Relaxed structures: amorphous Al54Si21Zr14Mg11 oxide

A learned potential made each cell by melting and quenching, and DFT then relaxed it at 0 K.

A cell of the glass, with its volume free (Al20Mg4O60Si8Zr5), relaxed in r2SCAN+rVV10:
97
Lattice="10.429 0 0 0 10.429 0 0 0 10.429" pbc="T T T"
O 7.055 3.978 0.005
Mg 9.968 4.907 0.099
Al 5.57 7.413 0.212
O 4.516 3.155 0.349
Al 2.535 3.484 0.426
Si 5.17 1.667 0.49
O 4.386 6.172 0.508
O 9.102 2.754 0.563
Si 8.494 7.659 0.593
Al 2.522 6.167 0.789
O 5.073 8.951 0.784
O 7.088 6.989 0.92
Zr 8.481 0.619 1.06
O 1.657 2.212 1.211
Al 4.818 4.637 1.298
Si 7.814 3.596 1.415
Mg 1.141 8.796 1.43
O 10.395 0.148 1.559
O 3.123 4.581 1.788
O 8.793 4.85 1.845
O 5.028 1.101 2.037
O 9.449 7.994 1.953
Al 4.408 9.782 2.122
O 7.546 2.195 2.347
O 1.745 6.9 2.261
O 6.22 4.294 2.353
O 2.684 9.611 2.541
O 7.81 9.855 2.741
Zr 0.994 1.413 2.883
Si 8.522 8.468 3.347
O 9.994 2.56 3.355
Al 8.78 5.614 3.423
O 7.818 7.04 3.625
O 5.367 9.652 3.623
Zr 6.459 0.925 3.709
Si 1.385 6.404 3.774
O 0.015 5.594 3.923
Si 6.221 4.256 4.024
O 7.873 4.305 4.341
Al 2.437 9.082 4.291
O 2.232 2.429 4.432
O 1.131 0.026 4.471
O 5.36 5.471 4.481
O 5.741 2.803 4.584
Al 8.88 2.802 4.636
O 2.583 5.533 4.563
O 3.819 7.936 4.617
O 1.241 7.772 4.66
O 9.238 8.849 4.724
O 8.027 1.32 4.973
Al 2.469 3.942 5.296
Al 4.127 6.373 5.273
Al 4.93 9.278 5.335
O 3.391 10.165 5.421
Al 2.237 0.975 5.461
O 5.804 0.551 5.731
O 9.745 3.048 6.116
O 3.901 3.535 6.255
Zr 10.187 8.016 6.338
O 5.933 8.283 6.336
Al 5.243 2.273 6.415
Al 7.412 0.716 6.629
O 1.59 4.13 6.874
O 9.929 6.064 6.859
O 1.619 1.418 7.01
O 4.404 6.317 6.986
O 9.188 0.268 7.061
Al 10.293 1.617 7.088
O 6.888 2.408 7.298
Al 10.283 4.296 7.338
Si 5.775 7.083 7.432
O 4.083 1.619 7.628
Al 2.776 2.952 7.597
O 7.06 6.116 7.56
O 1.201 8.413 7.639
O 8.847 8.188 7.857
O 6.903 10.26 8.093
Al 8.644 6.388 8.235
O 3.477 9.428 8.389
O 10.206 2.656 8.487
Al 8.487 9.76 8.622
O 9.026 4.637 8.654
Al 3.047 0.765 8.834
O 5.656 7.746 8.934
Si 2.06 8.844 8.943
Zr 8.025 2.772 9.058
Mg 5.328 9.682 9.117
O 2.394 2.544 9.264
O 9.056 0.806 9.538
O 1.513 10.334 9.502
O 9.322 6.735 9.988
O 4.233 0.672 10.113
Mg 0.528 1.564 10.057
O 2.035 7.828 10.255
O 6.694 1.424 10.4
O 1.506 4.933 10.372
O 8.255 9.149 10.378

A cell of the glass, with its volume free (Al20Mg4O60Si8Zr5), relaxed in r2SCAN+rVV10:
97
Lattice="10.6441 0 0 0 10.6441 0 0 0 10.6441" pbc="T T T"
O 8.972 3.709 0.028
Al 2.846 7.617 0.207
O 5.675 1.806 0.321
O 3.169 5.916 0.293
Al 0.05 3.444 0.437
Al 10.453 8.639 0.518
O 8.78 0.796 0.646
O 9.025 7.669 0.749
O 6.43 8.234 0.745
Al 6.206 6.451 0.806
O 1.172 7.446 0.819
Al 5.142 9.427 0.774
O 7.641 5.482 0.966
O 10.391 5.31 1.052
O 3.718 8.56 1.405
Al 7.869 8.52 1.792
Al 8.368 3.97 1.861
Si 0.83 6.154 1.91
O 10.529 9.439 2.049
O 7.357 2.426 2.11
O 10.003 2.919 2.089
O 5.397 10.449 2.144
Al 5.682 1.614 2.247
O 5.479 5.734 2.219
Al 8.597 1.098 2.339
O 1.793 4.953 2.327
O 7.903 10.105 2.6
O 4.248 2.592 2.721
Zr 3.735 5.067 2.996
O 0.214 6.99 3.196
O 6.943 7.934 3.217
Al 3.423 8.526 3.23
O 1.678 1.852 3.291
O 8.221 4.835 3.418
Si 0.393 8.714 3.416
O 3.227 6.837 3.451
Al 0.089 2.428 3.625
O 1.902 9.155 3.677
Al 6.419 9.788 3.658
O 9.499 1.136 3.858
Si 3.105 2.241 3.883
O 6.165 0.973 4.082
Zr 6.756 6.077 4.059
O 4.73 9.011 4.403
O 3.008 3.768 4.56
Mg 9.749 5.533 4.624
O 10.046 9.016 4.625
O 10.626 3.681 4.799
O 5.022 5.252 4.769
O 3.611 1.143 4.951
Al 9.111 10.44 4.963
O 8.251 6.634 5.269
O 7.459 9.729 5.254
Zr 5.343 0.941 5.878
Si 4.688 8.441 6.011
Al 7.782 8.126 6.092
O 6.08 7.66 6.172
Zr 3.852 4.561 6.334
O 4.918 2.846 6.403
Al 0.483 3.969 6.444
O 10.609 5.626 6.448
O 3.491 7.428 6.431
O 9.655 0.341 6.5
O 7.589 2.395 6.553
O 4.549 9.848 6.865
O 2.141 3.485 7
Al 9.037 1.756 7.265
O 8.991 8.259 7.306
Al 6.341 3.071 7.529
O 5.554 4.911 7.48
O 10.421 2.807 7.56
Al 10.062 6.859 7.594
Mg 10.564 9.598 7.588
O 0.863 7.881 7.671
O 1.495 0.227 7.933
Al 2.462 7.332 7.86
O 5.841 1.455 8.3
O 2.754 5.647 8.295
Zr 1.591 2.076 8.492
Mg 3.274 10.097 8.511
O 8.746 1.186 8.91
Si 5.601 4.839 9.113
O 9.612 6.121 9.061
O 3.413 1.461 9.233
O 6.795 3.742 9.155
O 2.973 8.289 9.264
Si 4.966 1.186 9.648
O 4.236 4.021 9.574
Si 2.849 4.867 9.75
O 5.692 6.236 9.825
O 10.35 9.797 9.834
O 4.854 10.204 9.897
O 1.577 3.888 10.047
Si 9.771 0.666 10.055
O 0.345 1.76 10.237
Mg 7.583 2.318 10.287
Al 9.045 5.792 10.597

A cell of the glass, with its volume free (Al20Mg4O62Si8Zr6), relaxed in r2SCAN+rVV10:
100
Lattice="10.4711 0 0 0 10.4711 0 0 0 10.4711" pbc="T T T"
Al 4.302 2.238 0.013
Al 9.699 2.943 0.089
Al 7.726 8.28 0.122
Si 10.204 7.198 0.15
Mg 1.77 9.431 0.248
O 6.055 2.605 0.27
O 1.336 0.787 0.39
O 6.215 7.424 0.682
O 8.775 6.8 0.878
O 8.879 4.197 0.968
Zr 2.292 5.302 0.997
O 0.599 8.061 1.205
O 4.608 9.339 1.356
Al 8.571 0.59 1.467
O 8.222 9.329 1.502
O 4.423 1.542 1.741
O 0.139 2.626 1.669
Zr 7.413 5.474 1.728
O 3.088 6.979 1.8
Si 0.884 1.137 1.865
Al 6.072 2.168 1.952
O 0.716 5.309 2.017
Al 4.896 7.55 1.95
O 2.226 9.571 2.266
O 5.404 5.786 2.366
Al 3.653 0.088 2.455
O 10.068 0.248 2.455
O 7.5 1.42 2.525
Al 9.995 4.09 2.533
Al 1.802 7.947 2.718
O 3.102 4.253 2.75
O 2.076 1.46 2.928
O 6.041 3.463 3.154
Zr 9.154 8.83 3.217
O 7.79 7.139 3.286
O 8.469 4.313 3.396
Al 4.712 4.59 3.449
O 5.245 8.026 3.642
Al 2.347 2.968 3.743
O 0.201 7.644 3.674
O 4.251 0.095 4.13
O 0.613 3.562 4.093
Al 7.43 3.083 4.31
Si 6.662 7.768 4.32
O 2.571 7.911 4.43
O 7.448 9.257 4.455
O 3.772 2.646 4.739
O 8.856 2.103 4.977
Si 4.688 1.352 5.092
O 6.314 1.615 5.051
O 4.67 5.174 5.108
O 9.918 9.795 5.132
Si 10.281 2.848 5.342
Mg 3.266 6.367 5.527
Zr 0.855 7.912 5.61
Mg 3.484 9.363 5.597
O 0.883 1.668 5.668
O 6.577 6.991 5.724
O 7.252 4.147 5.802
Zr 7.917 0.218 5.881
O 1.41 5.965 5.946
Al 6.041 5.383 6.188
Si 0.343 0.252 6.253
O 1.608 9.731 6.397
O 4.237 0.65 6.516
O 9.962 3.854 6.579
O 3.535 7.734 6.875
O 8.055 8.85 7.044
O 9.581 0.633 7.257
Al 8.271 4.2 7.267
O 10.454 7.481 7.339
O 6.777 0.412 7.481
Zr 0.543 5.468 7.731
O 6.126 5.143 7.936
O 8.894 5.695 7.943
Al 8.787 7.512 7.99
Al 3.948 1.397 8.064
O 2.262 4.533 8.129
Al 6.691 9.188 8.149
O 2.276 1.857 8.224
O 7.829 3.038 8.495
Si 3.652 7.881 8.498
O 4.969 8.925 8.618
Mg 8.173 1.101 8.744
O 4.781 2.828 8.669
O 7.16 7.516 8.877
Si 1.949 3.203 9.006
Al 6.29 3.636 9.199
O 2.426 8.551 9.214
O 0.356 3.427 9.327
O 4.189 6.574 9.322
Al 5.938 6.321 9.409
O 9.424 8.24 9.587
O 4.176 0.64 9.687
O 0.724 6.122 9.891
O 6.936 9.854 9.865
Al 5.163 9.784 10.233
O 6.528 4.993 10.378
O 8.94 1.379 10.454
O 2.836 3.398 10.459

A cell of the glass, with its volume free (Al22Mg4O63Si8Zr5), relaxed in r2SCAN+rVV10:
102
Lattice="10.4313 0 0 0 10.4313 0 0 0 10.4313" pbc="T T T"
Al 9.777 2.802 0.194
O 3.302 8.997 0.166
Al 5.087 9.391 0.182
O 6.939 1.201 0.513
O 9.817 0.928 0.602
O 3.902 6.403 0.633
O 6.124 7.989 0.568
O 3.207 3.91 0.952
O 0.528 6.384 1.046
Al 7.914 8.236 1.085
Si 0.585 8.026 1.212
O 5.69 3.242 1.473
O 1.82 0.472 1.678
Si 6.943 2.247 1.738
O 0.459 2.878 1.711
Mg 2.322 5.771 1.733
Al 5.278 6.774 1.654
O 4.65 10.253 1.659
Si 0.438 1.187 1.814
O 8.418 2.99 1.75
O 9.68 8.722 1.78
Al 2.936 9.597 1.948
O 1.889 8.131 2.127
O 7.451 9.615 2.241
Al 4.273 3.921 2.479
O 7.769 6.944 2.512
O 5.421 5.427 2.874
O 5.098 7.877 3.026
Al 9.72 3.339 3.055
O 10.046 1.023 3.207
O 6.696 1.517 3.188
O 2.891 4.932 3.359
O 9.786 5.153 3.358
Zr 5.599 9.856 3.398
Si 8.79 6.402 3.629
Zr 8.875 9.549 3.614
O 3.884 2.583 3.704
O 3.277 9.588 3.708
O 9.649 7.7 4.221
Al 2.536 3.621 4.413
O 8.669 3.129 4.496
O 0.768 3.265 4.475
Zr 5.979 6.759 4.517
O 7.027 8.665 4.616
Al 7.391 1.981 4.74
O 0.615 9.685 4.727
O 7.913 5.894 4.929
Si 2.28 9.767 4.949
O 8.379 0.495 5.099
Mg 0.532 1.359 5.077
O 5.229 0.24 5.153
Al 4.238 1.772 5.42
O 2.502 0.863 5.453
Zr 9.749 4.524 5.664
Al 0.285 8.081 5.698
O 6.15 2.488 5.843
O 4.79 7.872 5.843
O 3.394 3.359 5.966
O 2.176 8.469 6
O 0.313 6.338 6.088
O 5.561 5.424 6.45
Mg 6.162 9.333 6.35
Al 8.916 0.167 6.761
O 2.813 5.843 6.849
O 10.214 1.314 6.898
Al 3.432 7.5 6.901
O 9.584 8.921 6.937
Al 4.039 4.569 6.993
O 0.727 4.011 7.118
O 8.739 3.729 7.231
O 4.454 1.361 7.299
O 6.983 7.719 7.309
O 7.294 0.337 7.448
Al 6.222 1.768 7.458
Al 1.159 5.669 7.651
Si 6.115 6.373 7.695
Al 10.233 2.699 7.981
O 4.749 6.949 8.374
O 10.174 6.48 8.499
O 2.479 7.637 8.511
Zr 8.627 7.828 8.529
O 2.43 10.265 8.476
O 7.186 5.612 8.62
Si 3.776 0.768 8.653
O 6.38 2.958 8.725
Al 7.853 3.934 8.745
O 4.039 4.422 8.775
O 8.83 2.095 9.143
O 5.039 10.279 9.132
O 1.806 5.241 9.384
Al 3.467 6.092 9.383
Si 2.199 8.955 9.412
O 0.803 2.772 9.493
O 3.446 2.008 9.614
Al 2.389 3.51 9.849
O 8.197 9.37 9.795
O 9.12 4.357 10.023
Al 8.327 0.643 10.073
Mg 4.981 3.196 10.087
Al 9.952 5.866 10.144
O 0.768 8.734 10.142
O 8.659 7.037 10.411

A cell of the glass, with its volume free (Al20Mg5O61Si8Zr5), relaxed in r2SCAN+rVV10:
99
Lattice="10.4395 0 0 0 10.4395 0 0 0 10.4395" pbc="T T T"
O 7.295 4.02 0.137
Al 8.385 2.711 0.206
O 7.195 1.411 0.266
Al 5.998 7.877 0.373
O 8.003 8.163 0.607
Si 7.84 5.384 0.758
O 6.417 6.219 1.02
O 2.755 8.965 0.972
Zr 7.86 10.193 1.202
Al 2.83 4.073 1.646
O 3.695 5.764 1.636
O 9.33 2.972 1.663
O 1.561 2.505 1.937
Zr 1.769 7.042 1.853
O 9.62 0.215 2.017
O 1.158 4.897 2.01
O 5.093 8.181 2.025
Si 0.296 3.485 2.278
O 8.359 5.248 2.326
O 0.329 8.307 2.259
Al 5.264 6.427 2.481
Al 3.646 9.278 2.464
Si 0.212 9.796 2.923
O 6.885 10.205 2.934
O 4.151 0.515 3.027
O 3.637 3.153 2.961
O 1.686 0.011 3.077
Al 2.549 1.599 3.245
O 6.293 2.651 3.416
O 6.861 7.036 3.521
O 2.86 7.971 3.453
Al 5.808 0.987 3.562
Mg 8.259 3.145 3.725
Si 8.143 6.088 3.705
O 10.313 3.571 3.841
O 5.036 5.422 3.88
Al 4.969 3.704 3.966
O 9.443 6.864 4.168
Mg 6.389 8.742 4.192
O 9.906 9.622 4.41
O 7.919 4.834 4.786
O 1.895 2.104 4.858
Al 1.141 3.669 5.086
O 4.523 9.037 5.058
Al 2.788 8.31 5.213
O 6.178 0.448 5.274
O 2.357 4.871 5.339
Al 9.965 8.021 5.348
O 8.193 2.088 5.461
O 1.187 7.433 5.649
O 4.93 3.677 5.749
Mg 4.787 5.689 5.804
O 7.614 8.706 5.808
Zr 8.635 0.179 6.041
Si 4.91 10.241 6.091
O 3.93 1.055 6.292
Al 8.859 4.872 6.275
O 2.15 9.607 6.265
O 0.012 4.081 6.409
Mg 1.884 1.057 6.531
O 3.502 7.126 6.492
Al 2.09 5.954 6.651
O 8.728 6.555 6.711
O 5.978 6.914 6.892
O 9.865 9.138 6.892
Al 7.252 2.428 7.006
Al 4.244 2.647 6.963
Si 7.469 7.543 6.981
O 10.362 1.397 7.254
O 5.275 9.571 7.548
O 8.294 3.753 7.557
O 7.633 0.783 7.67
Zr 1.204 8.487 7.739
O 2.652 2.659 7.807
O 0.905 6.446 7.841
O 5.707 2.413 7.915
Al 10.018 3.132 7.926
Al 4.577 7.861 7.895
O 3.132 5.143 8.098
O 7.659 8.098 8.489
O 3.045 8.524 8.667
Si 2.376 3.892 8.849
Al 10.141 0.657 8.919
O 0.748 4.156 8.976
O 1.239 10.287 9.089
Zr 5.822 0.644 9.186
O 10.243 7.863 9.39
O 9.568 2.234 9.455
Al 0.263 6.068 9.474
O 5.051 7.203 9.477
Si 8.778 8.421 9.613
O 3.964 0.656 9.687
O 8.977 10.04 9.7
Al 2.786 9.809 9.866
Mg 3.642 5.957 10.007
O 3.065 3.875 10.318
O 9.134 5.765 10.287
O 1.725 6.454 10.406
O 6.124 9.59 10.435

A cell of the glass, with its volume free (Al20Mg4O62Si8Zr6), relaxed in r2SCAN+rVV10:
100
Lattice="10.8098 0 0 0 10.8098 0 0 0 10.8098" pbc="T T T"
Zr 4.185 2.528 0.133
Mg 0.41 7.954 0.051
Si 10.027 0.25 0.204
O 10.375 3.057 0.305
Zr 2.364 5.475 0.347
O 4.002 9.275 0.678
Zr 7.003 1.32 0.941
Al 7.53 5.778 0.904
O 2.052 7.358 1.011
O 2.9 1.303 1.173
O 8.081 7.46 1.228
O 7.142 10.106 1.231
O 9.13 5.246 1.495
Al 10.367 4.029 1.714
O 10.037 0.338 1.797
O 5.233 2.242 1.863
O 1.041 4.907 1.869
O 5.667 7.82 2.068
O 10.635 7.817 2.077
Si 4.334 8.732 2.149
O 3.48 5.161 2.208
O 6.571 5.162 2.213
Al 7.223 8.686 2.183
Al 9.304 6.824 2.472
Al 1.518 7.927 2.707
O 7.581 2.155 2.754
Zr 2.879 0.683 2.966
O 3.415 7.791 3.091
O 1.451 9.711 3.087
O 4.445 10.014 3.217
O 10.053 3.432 3.322
Al 2.052 5.211 3.324
Zr 5.044 5.864 3.294
Al 10.806 10.75 3.275
Al 5.604 2.276 3.584
Mg 8.173 4.195 3.647
O 1.061 1.3 3.666
O 7.872 8.718 3.767
O 8.551 6.16 3.934
O 3.862 1.982 4.128
O 1.326 6.689 4.051
O 5.375 3.951 4.222
Al 8.1 1.358 4.28
O 1.914 3.759 4.288
Al 0.474 2.795 4.386
O 9.526 0.232 4.531
O 6.366 0.866 4.518
O 5.755 7.274 4.709
O 3.467 5.542 4.799
Al 7.577 7.351 4.825
Al 3.639 3.671 4.908
O 8.15 2.897 5.182
Zr 4.626 8.97 5.185
Al 2.317 6.689 5.584
O 3.058 8.249 5.874
O 0.12 2.459 6.03
O 4.35 0.107 6.347
Al 6.139 0.393 6.254
Al 9.398 10.528 6.287
O 7.783 7.025 6.517
O 9.663 8.848 6.489
O 7.927 0.634 6.567
O 3.729 3.424 6.608
O 6.188 9.349 6.568
Al 7.88 2.449 6.832
O 6.074 2.105 6.982
O 1.603 6.237 7.075
Si 0.508 1.739 7.38
Si 8.948 7.707 7.396
O 1.85 0.814 7.497
O 10.315 0.445 7.604
Si 4.871 3.026 7.608
Al 3.509 0.577 7.811
O 9.987 6.65 8.008
Al 6.322 8.38 8.083
O 8.39 3.274 8.21
O 5.722 4.237 8.282
Si 0.781 6.766 8.339
O 5.246 7.082 8.383
O 0.527 2.813 8.584
O 8.056 8.407 8.589
O 4.149 2.048 8.715
Mg 0.872 10.172 8.762
O 1.046 8.276 8.889
O 3.462 10.23 9.117
Al 7.237 3.839 9.298
Al 5.356 5.675 9.298
O 5.986 9.411 9.533
O 1.002 5.912 9.728
O 7.027 5.459 10.07
Si 0.752 2.564 10.162
Mg 7.978 9.498 10.225
Si 4.648 10.051 10.198
O 0.591 0.883 10.28
O 4.198 4.924 10.386
O 10.069 9.534 10.449
O 8.588 0.798 10.463
O 6.488 2.836 10.491
O 2.169 3.271 10.575
O 5.191 0.681 10.721
